Relaxed structures: In0.3125Ga0.6875P/Al0.375Ga0.625P on In0.3125Ga0.6875P(110)

Each layer is strained to the substrate's lattice, and an alloy is one quasirandom cell.

Bulk Al0.375Ga0.625P, strained in its (110) plane (Al0.375Ga0.625P), relaxed in r2SCAN+rVV10:
{"group": "Pm", "cell": {"a": 7.886, "b": 7.613, "c": 11.152, "beta": 90.0}, "sites": [["Al", "1a", 0.0001, 0, 0.4995], ["Al", "1b", 0.5001, 0.5, 0.4987], ["Al", "1b", 0.9996, 0.5, 0.9986], ["Al", "1b", 0.9998, 0.5, 0.4993], ["Al", "2c", 0.2501, 0.2497, 0.249], ["Ga", "1a", 0.5005, 0, 0.9986], ["Ga", "1a", 0.5005, 0, 0.4994], ["Ga", "1a", 0.9996, 0, 0.9987], ["Ga", "1b", 0.5005, 0.5, 0.9984], ["Ga", "2c", 0.2504, 0.2497, 0.7491], ["Ga", "2c", 0.7495, 0.2496, 0.2485], ["Ga", "2c", 0.7496, 0.2497, 0.7491], ["P", "1a", 0.2501, 0, 0.8761], ["P", "1a", 0.2502, 0, 0.3765], ["P", "1a", 0.7499, 0, 0.8759], ["P", "1a", 0.7501, 0, 0.3761], ["P", "1b", 0.2499, 0.5, 0.3763], ["P", "1b", 0.2501, 0.5, 0.8761], ["P", "1b", 0.7499, 0.5, 0.8759], ["P", "1b", 0.75, 0.5, 0.376], ["P", "2c", 0, 0.2501, 0.126], ["P", "2c", 0.4998, 0.25, 0.1257], ["P", "2c", 0.5002, 0.2502, 0.6261], ["P", "2c", 0.9998, 0.25, 0.6265]]}

A superlattice of the two layers (12 Al, 42 Ga, 10 In and 64 P atoms), relaxed in r2SCAN:
128
Lattice="7.8857 0 0 0 11.152 0 0 0 30.9911" pbc="T T T"
P 1.97 9.671 0.911
In 3.963 0.025 1.007
In 7.862 0.025 0.964
P 1.979 4.183 0.986
P 5.906 4.15 0.991
Ga 3.959 5.524 0.978
Ga 7.867 5.526 1.011
P 5.913 9.591 1.038
P 0.004 1.561 2.961
Ga 5.899 2.849 2.997
Ga 1.992 2.86 2.962
P 4.04 6.822 2.952
P 7.786 6.855 2.979
In 1.987 8.268 2.983
Ga 5.894 8.253 2.975
P 3.945 1.471 3.082
P 1.973 4.297 4.829
Ga 3.973 5.557 4.935
Ga 7.854 5.559 4.941
P 5.823 9.614 4.92
Ga 3.984 11.125 4.944
In 7.853 11.123 4.918
P 5.913 4.194 4.96
P 2.071 9.736 5.032
P 4.057 1.389 6.824
P 7.778 1.478 6.908
In 1.995 2.835 6.876
Ga 5.897 2.839 6.893
P 0.002 6.923 6.892
P 3.942 6.899 6.903
Ga 1.99 8.275 6.891
Ga 5.898 8.259 6.889
P 1.969 9.646 8.791
P 5.897 4.167 8.862
Ga 3.971 5.551 8.871
Ga 7.853 5.553 8.871
P 5.911 9.534 8.887
In 3.977 11.135 8.905
In 7.847 11.135 8.904
P 1.982 4.269 8.955
P 4.045 6.827 10.85
P 0.005 1.568 10.87
Ga 1.99 2.873 10.866
Ga 5.9 2.858 10.869
P 7.779 6.852 10.856
Ga 5.895 8.25 10.852
In 1.984 8.261 10.879
P 3.944 1.481 10.957
P 1.972 4.283 12.752
Ga 3.976 5.555 12.829
Ga 7.851 5.56 12.823
P 5.824 9.65 12.762
Ga 3.983 11.146 12.828
In 7.853 11.15 12.842
P 5.913 4.169 12.857
P 2.07 9.764 12.902
P 0.001 6.991 14.735
Ga 5.895 8.336 14.744
P 4.048 1.323 14.777
In 1.993 2.796 14.783
Ga 5.896 2.801 14.8
P 3.945 6.955 14.762
Ga 1.995 8.345 14.785
P 7.782 1.411 14.908
P 5.907 4.23 16.696
Al 3.953 5.608 16.718
Al 7.871 5.616 16.688
P 5.916 9.734 16.684
P 1.973 9.77 16.692
Ga 3.965 11.112 16.701
Al 7.867 11.117 16.745
P 1.972 4.307 16.808
P 0.002 1.417 18.619
P 3.941 1.416 18.584
Al 1.971 2.797 18.629
Ga 5.913 2.788 18.596
P 3.949 7.018 18.618
P 7.879 7.012 18.606
Ga 1.972 8.378 18.611
Ga 5.913 8.373 18.62
Ga 3.945 0.012 20.503
Ga 7.883 0.013 20.527
P 1.973 4.213 20.531
P 5.914 4.211 20.502
Al 0.001 5.584 20.506
Ga 3.945 5.586 20.511
P 1.971 9.795 20.511
P 5.915 9.798 20.515
P 0 1.432 22.422
P 3.941 1.426 22.409
Al 1.972 2.8 22.43
Ga 5.909 2.797 22.411
P 3.945 6.998 22.419
P 7.883 7 22.413
Ga 1.974 8.371 22.409
Ga 5.911 8.373 22.416
Ga 3.947 0.001 24.306
Al 7.881 0.002 24.308
P 1.971 4.217 24.334
P 5.913 4.213 24.322
Al 3.944 5.584 24.327
Al 7.883 5.589 24.327
P 1.971 9.791 24.31
P 5.914 9.787 24.323
P 0 1.412 26.206
P 3.94 1.406 26.214
Al 1.972 2.785 26.23
Ga 5.909 2.779 26.223
P 3.943 7.016 26.223
P 7.884 7.017 26.229
Ga 1.973 8.384 26.219
Ga 5.911 8.383 26.239
P 1.973 4.235 28.11
P 5.912 4.236 28.103
Al 0 5.586 28.121
Ga 3.945 5.591 28.118
P 1.97 9.771 28.139
Ga 3.946 11.144 28.123
Ga 7.882 11.147 28.109
P 5.915 9.768 28.172
P 7.882 1.506 29.922
P 3.946 1.5 29.95
Al 1.973 2.836 30.015
Ga 5.912 2.833 30.003
Ga 1.969 8.3 30.012
P 3.944 6.946 30.056
P 7.883 6.934 30.068
Ga 5.916 8.301 30.059
